Relaxed point defects in SrPdTeO6 (P312)

Each is one defect in a periodic cell, named by the atoms that it adds and removes. Nearby atoms may have rearranged, and its site needn't be the most stable one. Unless it was free, the lattice is the bulk crystal's, which may come from another functional.

One Pd vacancy (O48Pd7Sr8Te8, charge -4), loosely relaxed in r2SCAN:
71
Lattice="-5.1928 -8.9942 0 -10.3856 0 0 0 0 -10.8492" pbc="T T T"
Sr -5.198 -8.824 -10.696
Sr -7.646 -4.571 -10.702
Sr -2.733 -4.584 -10.697
Sr -5.192 -0.003 -10.719
O -6.945 -6.413 -9.468
O -14.353 -7.312 -9.431
O -4.669 -4.28 -9.445
O -12.255 -8.966 -9.174
O -7.106 -8.986 -9.2
O -9.429 -7.384 -9.183
O -12.043 -6.154 -9.186
O -9.7 -4.437 -9.23
O -11.978 -2.875 -9.225
O -6.825 -2.856 -9.191
O -9.48 -1.68 -9.228
O -4.281 -1.638 -9.179
Te -13.063 -7.45 -8.129
Te -7.706 -7.445 -8.148
Pd -10.385 -6.009 -8.138
Te -5.191 -3.098 -8.137
Te -10.385 -2.997 -8.137
Pd -7.773 -1.493 -8.137
Pd -2.611 -1.491 -8.138
O -13.662 -8.988 -7.074
O -8.513 -8.961 -7.102
O -11.34 -7.386 -7.096
O -8.726 -6.149 -7.092
O -3.558 -2.851 -7.081
O -6.103 -1.639 -7.096
O -11.071 -4.438 -7.046
O -8.792 -2.876 -7.049
O -11.287 -1.677 -7.049
O -6.417 -7.305 -6.845
O -13.824 -6.416 -6.811
O -5.709 -4.278 -6.824
Sr -5.186 -8.82 -5.582
Sr -7.649 -4.585 -5.578
Sr -2.741 -4.573 -5.576
Sr -5.191 -0.004 -5.558
O -12.299 -8.947 -3.797
O -7.111 -8.948 -3.799
O -14.578 -7.362 -3.777
O -9.388 -7.359 -3.8
O -12.065 -6.178 -3.795
O -6.869 -6.183 -3.786
O -9.695 -4.448 -3.798
O -4.513 -4.449 -3.78
O -11.99 -2.874 -3.795
O -6.791 -2.864 -3.795
O -9.473 -1.67 -3.798
O -4.274 -1.683 -3.8
Te -12.973 -7.497 -2.712
Te -7.795 -7.498 -2.716
Pd -10.384 -5.985 -2.714
Pd -5.191 -5.996 -2.713
Te -10.385 -2.995 -2.714
Te -5.192 -2.99 -2.713
Pd -7.795 -1.502 -2.713
Pd -2.589 -1.503 -2.714
O -13.657 -8.947 -1.628
O -8.468 -8.948 -1.629
O -11.38 -7.357 -1.628
O -6.191 -7.361 -1.65
O -13.897 -6.181 -1.642
O -8.702 -6.176 -1.634
O -11.073 -4.448 -1.629
O -5.87 -4.449 -1.644
O -8.781 -2.871 -1.632
O -3.593 -2.862 -1.631
O -11.295 -1.669 -1.631
O -6.108 -1.681 -1.627

One Pd vacancy (O48Pd7Sr8Te8, charge -2, atomic moments summing to 1.8 μB), loosely relaxed in r2SCAN:
71
Lattice="-5.1928 -8.9942 0 -10.3856 0 0 0 0 -10.8492" pbc="T T T"
Sr -5.213 -8.903 -10.774
Sr -2.671 -4.557 -10.771
Sr -7.699 -4.519 -10.776
Sr -5.189 -0.005 -10.817
O -14.393 -7.354 -9.408
O -6.974 -6.348 -9.427
O -4.623 -4.294 -9.422
O -12.262 -8.958 -9.18
O -7.11 -8.968 -9.196
O -9.418 -7.396 -9.176
O -12.046 -6.171 -9.198
O -9.714 -4.454 -9.223
O -11.98 -2.855 -9.225
O -6.81 -2.851 -9.196
O -9.461 -1.691 -9.226
O -4.283 -1.646 -9.182
Te -13.061 -7.45 -8.138
Te -7.708 -7.447 -8.137
Pd -10.385 -6.022 -8.138
Te -5.192 -3.098 -8.138
Te -10.385 -2.997 -8.138
Pd -7.765 -1.486 -8.138
Pd -2.618 -1.487 -8.138
O -13.657 -8.969 -7.076
O -8.503 -8.96 -7.094
O -11.352 -7.395 -7.101
O -8.726 -6.169 -7.078
O -11.055 -4.453 -7.051
O -8.788 -2.855 -7.054
O -3.573 -2.851 -7.081
O -6.096 -1.643 -7.097
O -11.305 -1.689 -7.049
O -6.377 -7.342 -6.866
O -5.765 -4.289 -6.851
O -13.794 -6.35 -6.849
Sr -5.175 -8.897 -5.505
Sr -7.714 -4.56 -5.505
Sr -2.684 -4.517 -5.499
Sr -5.191 -0.007 -5.459
O -12.307 -8.947 -3.799
O -7.119 -8.948 -3.803
O -14.578 -7.36 -3.782
O -9.386 -7.353 -3.799
O -12.059 -6.184 -3.801
O -6.868 -6.183 -3.787
O -4.514 -4.451 -3.783
O -9.703 -4.448 -3.8
O -11.985 -2.864 -3.797
O -6.787 -2.855 -3.8
O -9.469 -1.677 -3.8
O -4.269 -1.689 -3.802
Te -12.978 -7.495 -2.712
Te -7.791 -7.496 -2.715
Pd -10.385 -5.987 -2.714
Pd -5.191 -5.997 -2.713
Te -10.384 -2.995 -2.714
Te -5.192 -2.995 -2.714
Pd -7.794 -1.5 -2.713
Pd -2.59 -1.5 -2.713
O -13.649 -8.947 -1.622
O -8.461 -8.948 -1.626
O -11.383 -7.351 -1.628
O -6.191 -7.359 -1.645
O -13.898 -6.18 -1.641
O -8.708 -6.183 -1.627
O -5.869 -4.45 -1.643
O -11.065 -4.448 -1.627
O -8.785 -2.862 -1.63
O -3.597 -2.853 -1.626
O -11.3 -1.676 -1.629
O -6.113 -1.686 -1.627

One Pd vacancy (O48Pd7Sr8Te8), loosely relaxed in r2SCAN:
71
Lattice="-5.1928 -8.9942 0 -10.3856 0 0 0 0 -10.8492" pbc="T T T"
Sr -2.656 -4.588 -10.827
O -14.395 -7.392 -9.483
O -6.966 -6.23 -9.363
O -12.08 -6.184 -9.164
O -9.748 -4.517 -9.238
O -4.514 -4.319 -9.244
O -6.746 -2.872 -9.238
O -11.974 -2.804 -9.228
O -9.422 -1.735 -9.247
O -4.176 -1.41 -9.229
O -6.956 -8.89 -9.102
O -9.467 -7.458 -9.088
O -6.981 -0.045 -9.144
Te -5.032 -2.831 -8.359
Te -13.086 -7.577 -8.243
Te -7.743 -7.357 -8.181
Te -10.374 -3.04 -8.172
Pd -10.447 -6.027 -8.085
Pd -7.764 -1.573 -8.137
Pd -2.487 -1.398 -8.092
O -5.143 -6.06 -7.282
O -11.096 -4.441 -7.057
O -8.776 -2.94 -7.087
O -3.601 -2.819 -7.067
O -8.521 -0.047 -7.114
O -8.232 -8.824 -6.959
O -11.592 -7.293 -6.986
O -8.722 -6.138 -7.035
O -6.085 -1.878 -7.035
O -11.236 -1.71 -7.042
O -6.167 -7.059 -6.812
O -3.839 -6.462 -6.829
Sr -10.36 -8.974 -5.49
Sr -12.984 -4.512 -5.443
Sr -7.821 -4.511 -5.388
Sr -0.004 0.001 -5.424
O -4.552 -4.439 -3.855
O -12.311 -8.947 -3.836
O -7.135 -8.947 -3.816
O -14.598 -7.358 -3.83
O -9.405 -7.355 -3.816
O -12.069 -6.188 -3.84
O -6.903 -6.177 -3.81
O -9.724 -4.447 -3.816
O -11.985 -2.856 -3.813
O -6.791 -2.851 -3.817
O -9.464 -1.697 -3.818
O -4.275 -1.678 -3.819
Te -13 -7.495 -2.757
Pd -5.212 -5.988 -2.756
Te -7.808 -7.499 -2.73
Pd -10.406 -5.987 -2.736
Te -10.391 -2.994 -2.716
Te -5.193 -2.99 -2.733
Pd -7.791 -1.494 -2.733
Pd -2.601 -1.499 -2.726
O -13.65 -8.943 -1.655
O -11.424 -7.318 -1.655
O -6.204 -7.342 -1.67
O -13.918 -6.172 -1.696
O -5.866 -4.449 -1.663
O -3.596 -2.871 -1.651
O -8.461 -8.951 -1.635
O -8.743 -6.204 -1.634
O -11.072 -4.448 -1.638
O -8.79 -2.854 -1.643
O -11.31 -1.681 -1.643
O -6.112 -1.683 -1.641
Sr -10.413 -8.881 -0.062
Sr -5.195 -8.939 -0.012
Sr -7.754 -4.536 -0.003

One Pd vacancy (O48Pd7Sr8Te8, charge -3, atomic moments summing to 0.9 μB), loosely relaxed in r2SCAN:
71
Lattice="-5.1928 -8.9942 0 -10.3856 0 0 0 0 -10.8492" pbc="T T T"
Sr -10.388 -8.99 -10.768
Sr -5.203 -8.855 -10.731
Sr -7.674 -4.554 -10.737
Sr -2.694 -4.577 -10.737
O -6.953 -6.386 -9.451
O -14.366 -7.32 -9.427
O -4.641 -4.288 -9.432
O -12.267 -8.964 -9.183
O -7.106 -8.979 -9.195
O -9.427 -7.399 -9.174
O -12.043 -6.158 -9.19
O -9.706 -4.442 -9.227
O -11.977 -2.863 -9.227
O -6.815 -2.86 -9.19
O -9.467 -1.683 -9.224
O -4.284 -1.647 -9.179
Te -13.061 -7.444 -8.129
Te -7.712 -7.442 -8.149
Pd -10.387 -6.013 -8.138
Te -5.192 -3.099 -8.136
Te -10.384 -2.996 -8.138
Pd -7.767 -1.49 -8.138
Pd -2.613 -1.488 -8.138
O -13.662 -8.982 -7.08
O -8.501 -8.963 -7.094
O -11.345 -7.397 -7.1
O -8.727 -6.156 -7.088
O -3.566 -2.856 -7.085
O -11.298 -1.68 -7.052
O -6.095 -1.644 -7.097
O -11.064 -4.442 -7.049
O -8.791 -2.864 -7.049
O -6.41 -7.317 -6.851
O -13.823 -6.388 -6.826
O -5.739 -4.286 -6.836
Sr -10.381 -8.989 -5.507
Sr -5.179 -8.849 -5.548
Sr -7.69 -4.578 -5.538
Sr -2.712 -4.556 -5.54
O -12.303 -8.948 -3.799
O -7.113 -8.948 -3.8
O -14.578 -7.359 -3.78
O -9.386 -7.355 -3.799
O -12.061 -6.182 -3.798
O -6.868 -6.184 -3.786
O -9.699 -4.448 -3.799
O -4.514 -4.449 -3.783
O -11.988 -2.87 -3.796
O -6.789 -2.861 -3.797
O -9.471 -1.673 -3.8
O -4.272 -1.685 -3.8
Te -12.976 -7.497 -2.713
Te -7.792 -7.498 -2.714
Pd -10.384 -5.985 -2.714
Pd -5.191 -5.995 -2.713
Te -10.384 -2.994 -2.714
Te -5.192 -2.992 -2.713
Pd -7.796 -1.503 -2.714
Pd -2.588 -1.503 -2.713
O -13.654 -8.948 -1.626
O -8.464 -8.948 -1.627
O -11.382 -7.354 -1.628
O -6.19 -7.358 -1.646
O -13.897 -6.181 -1.641
O -8.705 -6.18 -1.63
O -11.068 -4.448 -1.627
O -5.868 -4.449 -1.641
O -8.782 -2.868 -1.631
O -3.594 -2.859 -1.629
O -11.296 -1.672 -1.629
O -6.11 -1.683 -1.627

One Pd vacancy (O48Pd7Sr8Te8, charge -1, atomic moments summing to 0.9 μB), loosely relaxed in r2SCAN:
71
Lattice="-5.1928 -8.9942 0 -10.3856 0 0 0 0 -10.8492" pbc="T T T"
Sr -5.186 -8.965 -10.787
Sr -10.344 -8.801 -10.799
Sr -12.919 -4.577 -10.824
Sr -7.709 -4.622 -10.832
O -4.687 -4.211 -9.859
O -14.38 -7.416 -9.356
O -6.891 -2.791 -9.397
O -11.945 -6.266 -9.278
O -11.956 -2.759 -9.275
O -4.284 -1.519 -9.267
O -9.079 -7.214 -9.154
O -9.692 -4.41 -9.233
O -9.493 -1.614 -9.148
O -7.016 -0.02 -9.15
O -6.942 -8.81 -8.915
O -6.68 -5.727 -8.641
Te -5.192 -3.073 -8.537
Te -12.986 -7.49 -8.137
Pd -10.333 -5.995 -8.143
Te -10.402 -2.989 -8.135
Pd -7.765 -1.542 -8.132
Pd -2.629 -1.482 -8.137
Te -7.725 -7.461 -7.738
O -6.159 -4.846 -7.635
O -3.633 -3.08 -7.362
O -11.276 -7.41 -7.13
O -11.133 -4.466 -7.123
O -6.083 -2.024 -7.121
O -8.817 -2.887 -7.037
O -11.382 -1.761 -6.995
O -8.334 -0.01 -6.999
O -3.421 -0.03 -7.006
O -13.744 -6.321 -6.917
O -8.816 -6.132 -6.875
O -6.482 -7.328 -6.423
Sr -2.616 -4.514 -5.487
Sr -5.339 -0.133 -5.475
Sr -10.284 -0.016 -5.451
Sr -7.641 -4.503 -5.443
O -4.571 -4.451 -3.852
O -7.03 -8.97 -3.755
O -12.34 -8.936 -3.79
O -14.611 -7.363 -3.771
O -9.392 -7.445 -3.788
O -12.063 -6.196 -3.821
O -9.644 -4.486 -3.808
O -11.913 -2.885 -3.806
O -6.735 -2.782 -3.823
O -9.411 -1.71 -3.779
O -4.198 -1.705 -3.823
O -6.913 -6.168 -3.741
Te -13.008 -7.479 -2.713
Te -7.786 -7.539 -2.709
Pd -10.376 -6.03 -2.741
Pd -5.219 -5.98 -2.714
Te -10.321 -3.034 -2.711
Te -5.152 -2.976 -2.717
Pd -7.754 -1.488 -2.684
Pd -2.529 -1.537 -2.712
O -13.911 -6.15 -1.654
O -5.903 -4.42 -1.686
O -3.535 -2.92 -1.672
O -13.645 -8.938 -1.604
O -11.411 -7.333 -1.638
O -6.218 -7.308 -1.575
O -8.746 -6.266 -1.602
O -11.01 -4.486 -1.643
O -8.724 -2.896 -1.617
O -11.248 -1.731 -1.616
O -6.036 -1.635 -1.636
O -3.216 -0.007 -1.602

One Pd vacancy (O48Pd7Sr8Te8, charge +2), loosely relaxed in r2SCAN:
71
Lattice="-5.1928 -8.9942 0 -10.3856 0 0 0 0 -10.8492" pbc="T T T"
O -6.941 -6.397 -9.407
O -9.651 -7.469 -9.254
O -4.745 -4.455 -9.302
O -4.257 -1.586 -9.251
O -1.892 -0.016 -9.253
O -14.511 -7.334 -9.225
O -9.771 -4.527 -9.242
O -12.03 -2.905 -9.231
O -6.81 -2.889 -9.188
O -9.463 -1.727 -9.248
O -7.048 -0.063 -9.195
O -12.182 -6.104 -9.064
Te -7.968 -7.504 -8.417
Te -13.035 -7.627 -8.214
Te -10.407 -3.044 -8.193
Te -5.163 -2.878 -8.211
Pd -2.559 -1.487 -8.159
Pd -10.482 -6.022 -8.107
Pd -7.827 -1.565 -8.117
O -5.201 -4.83 -7.896
O -8.655 -6.224 -7.15
O -8.3 -8.869 -7.074
O -8.833 -2.906 -7.072
O -3.609 -2.853 -7.099
O -11.315 -1.739 -7.08
O -11.5 -7.376 -7.031
O -11.047 -4.47 -7.035
O -6.168 -1.835 -6.968
O -8.525 -0.02 -7.049
O -13.926 -6.263 -6.718
O -4.503 -6.645 -5.962
Sr -7.934 -4.509 -5.38
Sr -10.435 -0.175 -5.383
Sr -5.165 -0.007 -5.425
Sr -2.511 -4.323 -5.349
O -12.112 -6.2 -3.853
O -6.883 -6.209 -3.891
O -4.521 -4.475 -3.864
O -12.298 -8.98 -3.824
O -7.174 -8.939 -3.825
O -14.637 -7.445 -3.829
O -9.425 -7.311 -3.848
O -9.792 -4.419 -3.816
O -6.786 -2.899 -3.829
O -11.957 -2.772 -3.785
O -9.444 -1.714 -3.798
O -4.258 -1.712 -3.819
Te -12.975 -7.523 -2.757
Te -7.836 -7.471 -2.758
Pd -5.211 -6.032 -2.795
Te -5.181 -3.037 -2.754
Pd -10.427 -5.967 -2.747
Te -10.395 -2.968 -2.664
Pd -7.775 -1.541 -2.735
Pd -2.604 -1.47 -2.699
O -13.637 -8.979 -1.667
O -11.416 -7.323 -1.65
O -6.237 -7.322 -1.686
O -13.945 -6.242 -1.688
O -8.743 -6.138 -1.692
O -5.837 -4.51 -1.683
O -8.497 -8.906 -1.646
O -11.097 -4.44 -1.633
O -8.775 -2.877 -1.63
O -3.6 -2.871 -1.645
O -6.119 -1.769 -1.647
O -11.304 -1.637 -1.607
Sr -5.279 -0.053 -0.144
Sr -5.166 -8.846 -0.009
Sr -13.028 -4.594 -0.047
Sr -7.729 -4.553 -0.019

One Pd vacancy (O48Pd7Sr8Te8, charge +1, atomic moments summing to 0.9 μB), loosely relaxed in r2SCAN:
71
Lattice="-5.1928 -8.9942 0 -10.3856 0 0 0 0 -10.8492" pbc="T T T"
Sr -2.681 -4.558 -10.844
O -14.412 -7.4 -9.38
O -6.978 -6.201 -9.299
O -9.401 -1.711 -9.251
O -9.558 -7.425 -9.153
O -12.107 -6.149 -9.153
O -9.75 -4.494 -9.237
O -4.527 -4.354 -9.187
O -6.747 -2.886 -9.22
O -11.972 -2.783 -9.241
O -4.174 -1.423 -9.247
O -6.923 -0.065 -9.152
O -6.994 -8.866 -9.148
Te -13.003 -7.621 -8.263
Te -7.871 -7.379 -8.262
Te -5.027 -2.836 -8.346
Te -10.371 -3.003 -8.185
Pd -10.468 -5.979 -8.091
Pd -7.747 -1.577 -8.13
Pd -2.494 -1.388 -8.116
O -5.151 -6.226 -7.324
O -11.084 -4.403 -7.054
O -8.78 -2.91 -7.083
O -3.574 -2.79 -7.073
O -11.237 -1.676 -7.061
O -8.476 -0.019 -7.086
O -8.282 -8.814 -7.011
O -11.579 -7.258 -6.982
O -8.725 -6.149 -7.04
O -6.081 -1.882 -7.024
O -6.043 -7.155 -6.849
O -3.924 -6.399 -6.775
Sr -10.371 -8.981 -5.456
Sr -12.929 -4.447 -5.392
Sr -10.337 -0.111 -5.35
Sr -7.923 -4.461 -5.339
O -6.894 -6.176 -3.85
O -4.544 -4.442 -3.881
O -12.32 -8.963 -3.83
O -7.134 -8.94 -3.831
O -14.596 -7.365 -3.842
O -9.413 -7.347 -3.816
O -12.073 -6.195 -3.831
O -9.758 -4.452 -3.793
O -6.783 -2.85 -3.822
O -11.963 -2.835 -3.803
O -9.444 -1.747 -3.802
O -4.259 -1.679 -3.828
Te -13.007 -7.504 -2.754
Pd -5.207 -5.988 -2.777
Te -5.18 -2.997 -2.751
Te -7.803 -7.484 -2.747
Pd -10.417 -5.996 -2.72
Te -10.394 -3.003 -2.675
Pd -7.783 -1.511 -2.721
Pd -2.593 -1.485 -2.728
O -6.201 -7.328 -1.682
O -13.93 -6.184 -1.691
O -5.848 -4.453 -1.676
O -3.588 -2.863 -1.662
O -6.1 -1.699 -1.65
O -13.65 -8.954 -1.65
O -8.445 -8.937 -1.644
O -11.432 -7.333 -1.65
O -8.737 -6.197 -1.643
O -11.085 -4.459 -1.616
O -8.785 -2.863 -1.621
O -11.31 -1.67 -1.631
Sr -10.4 -8.93 -0.123
Sr -5.179 -8.928 -0.025
Sr -7.741 -4.534 -0.021
